Relaxed structures from a DFT study of gaseous VBr4; name: vanadium tetrabromide

They can include metastable forms and fragments. An ion may have rearranged or come apart. Learned potentials proposed many of the starting structures.

The neutral form of VBr4 (4 Br and 1 V atoms, doublet), relaxed in ωB97X-D3(BJ):
5
pbc="F F F"
V 0 0 0
Br 0.451 -2.047 -0.845
Br -2.207 0.202 0.448
Br 0.636 1.528 -1.54
Br 1.12 0.316 1.938

The cation of VBr4 (4 Br and 1 V atoms, charge +1, singlet), relaxed in ωB97X-D3(BJ):
5
pbc="F F F"
V -0.001 -0.001 0
Br -0.369 -2.119 -0.403
Br -1.834 0.932 0.745
Br 0.624 0.997 -1.843
Br 1.58 0.191 1.499

The anion of VBr4 (4 Br and 1 V atoms, charge -1, triplet), relaxed in ωB97X-D3(BJ):
5
pbc="F F F"
V 0 0 0
Br 0.49 -2.17 -0.831
Br -2.334 0.185 0.4
Br 0.66 1.629 -1.597
Br 1.183 0.355 2.028
